Relaxed structures from a DFT study of CH2F2 adsorbed on bare Rh(111)

They can include metastable forms and reference structures, such as a clean host or a free molecule. Learned potentials proposed many of the starting structures, and made any amorphous part.

A slab (CF2H2Rh64), relaxed in r2SCAN+rVV10 with the first 32 atoms held:
69
Lattice="10.7142 0 0 -5.3571 9.2788 0 0 0 23" pbc="T T F"
Rh 0 1.546 5
Rh 2.679 1.546 5
Rh 5.357 1.546 5
Rh 8.036 1.546 5
Rh -1.339 3.866 5
Rh 1.339 3.866 5
Rh 4.018 3.866 5
Rh 6.696 3.866 5
Rh -2.679 6.186 5
Rh 0 6.186 5
Rh 2.679 6.186 5
Rh 5.357 6.186 5
Rh -4.018 8.506 5
Rh -1.339 8.506 5
Rh 1.339 8.506 5
Rh 4.018 8.506 5
Rh 1.339 0.773 7.187
Rh 4.018 0.773 7.187
Rh 6.696 0.773 7.187
Rh 9.375 0.773 7.187
Rh 0 3.093 7.187
Rh 2.679 3.093 7.187
Rh 5.357 3.093 7.187
Rh 8.036 3.093 7.187
Rh -1.339 5.413 7.187
Rh 1.339 5.413 7.187
Rh 4.018 5.413 7.187
Rh 6.696 5.413 7.187
Rh -2.679 7.732 7.187
Rh 0 7.732 7.187
Rh 2.679 7.732 7.187
Rh 5.357 7.732 7.187
Rh 2.675 0.002 9.34
Rh 5.351 0.002 9.34
Rh 8.031 0.003 9.336
Rh 10.709 0.003 9.335
Rh 1.334 2.322 9.336
Rh 4.013 2.322 9.337
Rh 6.692 2.322 9.335
Rh 9.37 2.322 9.336
Rh -0.005 4.641 9.334
Rh 2.674 4.642 9.337
Rh 5.352 4.642 9.337
Rh 8.031 4.644 9.34
Rh -1.345 6.962 9.341
Rh 1.335 6.963 9.334
Rh 4.013 6.962 9.337
Rh 6.693 6.961 9.34
Rh -0.008 1.551 11.491
Rh 2.67 1.554 11.49
Rh 5.351 1.553 11.49
Rh 8.028 1.551 11.491
Rh -1.344 3.868 11.49
Rh 1.331 3.87 11.492
Rh 4.01 3.871 11.492
Rh 6.688 3.868 11.49
Rh -2.69 6.187 11.501
Rh 0 6.186 11.484
Rh 2.671 6.191 11.492
Rh 5.346 6.189 11.491
Rh -4.03 8.513 11.488
Rh -1.346 8.515 11.501
Rh 1.335 8.509 11.49
Rh 4.01 8.51 11.491
H -0.491 6.472 14.142
F -2.486 6.35 14.311
F -1.382 8.26 14.311
C -1.316 6.948 14.684
H -1.232 6.9 15.77

A slab (CF2H2Rh64), relaxed in r2SCAN+rVV10 with the first 32 atoms held:
69
Lattice="10.7142 0 0 -5.3571 9.2788 0 0 0 23" pbc="T T F"
Rh 0 1.546 5
Rh 2.679 1.546 5
Rh 5.357 1.546 5
Rh 8.036 1.546 5
Rh -1.339 3.866 5
Rh 1.339 3.866 5
Rh 4.018 3.866 5
Rh 6.696 3.866 5
Rh -2.679 6.186 5
Rh 0 6.186 5
Rh 2.679 6.186 5
Rh 5.357 6.186 5
Rh -4.018 8.506 5
Rh -1.339 8.506 5
Rh 1.339 8.506 5
Rh 4.018 8.506 5
Rh 1.339 0.773 7.187
Rh 4.018 0.773 7.187
Rh 6.696 0.773 7.187
Rh 9.375 0.773 7.187
Rh 0 3.093 7.187
Rh 2.679 3.093 7.187
Rh 5.357 3.093 7.187
Rh 8.036 3.093 7.187
Rh -1.339 5.413 7.187
Rh 1.339 5.413 7.187
Rh 4.018 5.413 7.187
Rh 6.696 5.413 7.187
Rh -2.679 7.732 7.187
Rh 0 7.732 7.187
Rh 2.679 7.732 7.187
Rh 5.357 7.732 7.187
Rh 2.673 0.003 9.336
Rh 5.352 0.003 9.336
Rh 8.03 0.003 9.337
Rh 10.709 0.003 9.335
Rh 1.334 2.324 9.34
Rh 4.013 2.322 9.336
Rh 6.692 2.322 9.337
Rh 9.37 2.323 9.337
Rh -0.003 4.641 9.338
Rh 2.673 4.643 9.342
Rh 5.352 4.642 9.336
Rh 8.031 4.642 9.336
Rh -1.345 6.963 9.332
Rh 1.336 6.961 9.338
Rh 4.012 6.961 9.34
Rh 6.691 6.962 9.336
Rh -0.009 1.549 11.49
Rh 2.673 1.548 11.49
Rh 5.35 1.55 11.491
Rh 8.028 1.551 11.492
Rh -1.351 3.87 11.49
Rh 1.33 3.867 11.501
Rh 4.016 3.867 11.487
Rh 6.69 3.871 11.491
Rh -2.686 6.191 11.491
Rh -0.014 6.194 11.483
Rh 2.673 6.194 11.501
Rh 5.353 6.19 11.49
Rh -4.025 8.51 11.491
Rh -1.347 8.509 11.491
Rh 1.33 8.514 11.49
Rh 4.011 8.512 11.49
H 0.452 5.915 14.133
F 1.346 4.128 14.305
F 2.445 6.042 14.315
C 1.275 5.44 14.68
H 1.185 5.485 15.766

A slab (CF2H2Rh64), relaxed in r2SCAN+rVV10 with the first 32 atoms held:
69
Lattice="10.7142 0 0 -5.3571 9.2788 0 0 0 23" pbc="T T F"
Rh 0 1.546 5
Rh 2.679 1.546 5
Rh 5.357 1.546 5
Rh 8.036 1.546 5
Rh -1.339 3.866 5
Rh 1.339 3.866 5
Rh 4.018 3.866 5
Rh 6.696 3.866 5
Rh -2.679 6.186 5
Rh 0 6.186 5
Rh 2.679 6.186 5
Rh 5.357 6.186 5
Rh -4.018 8.506 5
Rh -1.339 8.506 5
Rh 1.339 8.506 5
Rh 4.018 8.506 5
Rh 1.339 0.773 7.187
Rh 4.018 0.773 7.187
Rh 6.696 0.773 7.187
Rh 9.375 0.773 7.187
Rh 0 3.093 7.187
Rh 2.679 3.093 7.187
Rh 5.357 3.093 7.187
Rh 8.036 3.093 7.187
Rh -1.339 5.413 7.187
Rh 1.339 5.413 7.187
Rh 4.018 5.413 7.187
Rh 6.696 5.413 7.187
Rh -2.679 7.732 7.187
Rh 0 7.732 7.187
Rh 2.679 7.732 7.187
Rh 5.357 7.732 7.187
Rh 2.673 0.004 9.336
Rh 5.352 0.003 9.338
Rh 8.031 0.004 9.336
Rh 10.709 0.005 9.342
Rh 1.332 2.321 9.344
Rh 4.013 2.323 9.336
Rh 6.692 2.323 9.335
Rh 9.373 2.321 9.343
Rh -0.005 4.642 9.337
Rh 2.674 4.642 9.336
Rh 5.353 4.642 9.337
Rh 8.031 4.642 9.335
Rh -1.344 6.962 9.337
Rh 1.334 6.962 9.338
Rh 4.013 6.961 9.334
Rh 6.691 6.961 9.335
Rh 2.678 1.55 11.489
Rh 8.021 1.549 11.489
Rh -0.007 1.552 11.515
Rh 5.35 1.551 11.491
Rh -1.35 3.877 11.489
Rh 1.335 3.876 11.488
Rh 4.011 3.871 11.491
Rh 6.688 3.871 11.491
Rh -2.687 6.191 11.491
Rh -0.007 6.191 11.492
Rh 2.672 6.191 11.491
Rh 5.35 6.191 11.492
Rh -4.02 8.503 11.486
Rh -1.346 8.51 11.493
Rh 1.332 8.51 11.493
Rh 4.005 8.504 11.486
F -0.021 1.573 14.092
H -4.438 9.102 14.397
H 4.445 9.077 14.4
C -0.003 0.33 14.698
F -0.004 0.535 16.03

A slab (CF2H2Rh64), relaxed in rev-vdW-DF2 with the first 32 atoms held:
69
Lattice="10.7806 0 0 -5.3903 9.3363 0 0 0 23.1426" pbc="T T F"
Rh 0 1.556 5.031
Rh 2.696 1.556 5.031
Rh 5.39 1.556 5.031
Rh 8.086 1.556 5.031
Rh -1.347 3.89 5.031
Rh 1.347 3.89 5.031
Rh 4.043 3.89 5.031
Rh 6.737 3.89 5.031
Rh -2.696 6.224 5.031
Rh 0 6.224 5.031
Rh 2.696 6.224 5.031
Rh 5.39 6.224 5.031
Rh -4.043 8.559 5.031
Rh -1.347 8.559 5.031
Rh 1.347 8.559 5.031
Rh 4.043 8.559 5.031
Rh 1.347 0.778 7.232
Rh 4.043 0.778 7.232
Rh 6.737 0.778 7.232
Rh 9.433 0.778 7.232
Rh 0 3.112 7.232
Rh 2.696 3.112 7.232
Rh 5.39 3.112 7.232
Rh 8.086 3.112 7.232
Rh -1.347 5.447 7.232
Rh 1.347 5.447 7.232
Rh 4.043 5.447 7.232
Rh 6.738 5.447 7.232
Rh -2.696 7.78 7.232
Rh 0 7.78 7.232
Rh 2.696 7.78 7.232
Rh 5.39 7.78 7.232
Rh 2.69 0.003 9.399
Rh 5.384 0.003 9.399
Rh 8.08 0.004 9.397
Rh 10.775 0.003 9.397
Rh 1.342 2.337 9.397
Rh 4.037 2.337 9.398
Rh 6.732 2.337 9.397
Rh 9.427 2.337 9.397
Rh -0.006 4.671 9.396
Rh 2.689 4.672 9.398
Rh 5.384 4.672 9.398
Rh 8.08 4.672 9.399
Rh -1.354 7.006 9.4
Rh 1.342 7.006 9.396
Rh 4.037 7.006 9.398
Rh 6.733 7.005 9.399
Rh -0.008 1.561 11.563
Rh 2.687 1.562 11.563
Rh 5.383 1.562 11.563
Rh 8.078 1.561 11.564
Rh -1.354 3.894 11.563
Rh 1.339 3.895 11.564
Rh 4.034 3.895 11.564
Rh 6.729 3.894 11.563
Rh -2.706 6.227 11.568
Rh -0.004 6.226 11.558
Rh 2.687 6.229 11.564
Rh 5.381 6.228 11.563
Rh -4.053 8.564 11.562
Rh -1.355 8.566 11.568
Rh 1.341 8.562 11.563
Rh 4.034 8.563 11.563
H -0.47 6.499 14.325
F -2.456 6.362 14.654
F -1.343 8.287 14.656
C -1.253 6.95 14.959
H -1.075 6.846 16.039

A slab (CF2H2Rh64), relaxed in vdW-DF2 with the first 32 atoms held:
69
Lattice="11.1738 0 0 -5.5869 9.6768 0 0 0 23.9867" pbc="T T F"
Rh 0 1.612 5.214
Rh 2.794 1.612 5.214
Rh 5.587 1.612 5.214
Rh 8.381 1.612 5.214
Rh -1.396 4.032 5.214
Rh 1.396 4.032 5.214
Rh 4.19 4.032 5.214
Rh 6.983 4.032 5.214
Rh -2.794 6.451 5.214
Rh 0 6.451 5.214
Rh 2.794 6.451 5.214
Rh 5.587 6.451 5.214
Rh -4.19 8.871 5.214
Rh -1.396 8.871 5.214
Rh 1.396 8.871 5.214
Rh 4.19 8.871 5.214
Rh 1.396 0.806 7.495
Rh 4.19 0.806 7.495
Rh 6.983 0.806 7.495
Rh 9.777 0.806 7.495
Rh 0 3.226 7.495
Rh 2.794 3.226 7.495
Rh 5.587 3.226 7.495
Rh 8.381 3.226 7.495
Rh -1.396 5.645 7.495
Rh 1.396 5.645 7.495
Rh 4.19 5.645 7.495
Rh 6.983 5.645 7.495
Rh -2.794 8.064 7.495
Rh 0 8.064 7.495
Rh 2.794 8.064 7.495
Rh 5.587 8.064 7.495
Rh 2.788 0.003 9.738
Rh 5.58 0.003 9.738
Rh 8.375 0.004 9.736
Rh 11.168 0.003 9.736
Rh 1.391 2.422 9.736
Rh 4.185 2.422 9.737
Rh 6.978 2.422 9.735
Rh 9.771 2.422 9.736
Rh -0.006 4.841 9.734
Rh 2.788 4.842 9.736
Rh 5.581 4.842 9.737
Rh 8.375 4.843 9.738
Rh -1.403 7.261 9.738
Rh 1.392 7.262 9.734
Rh 4.185 7.261 9.736
Rh 6.979 7.261 9.738
Rh -0.008 1.618 11.984
Rh 2.785 1.62 11.984
Rh 5.58 1.619 11.983
Rh 8.373 1.617 11.984
Rh -1.403 4.036 11.984
Rh 1.388 4.037 11.985
Rh 4.182 4.037 11.985
Rh 6.975 4.035 11.983
Rh -2.804 6.453 11.987
Rh -0.002 6.452 11.978
Rh 2.785 6.456 11.985
Rh 5.576 6.455 11.984
Rh -4.201 8.877 11.982
Rh -1.404 8.878 11.987
Rh 1.39 8.874 11.984
Rh 4.181 8.875 11.984
H -0.55 6.766 15.007
F -2.563 6.628 15.18
F -1.431 8.582 15.171
C -1.365 7.241 15.553
H -1.282 7.197 16.636
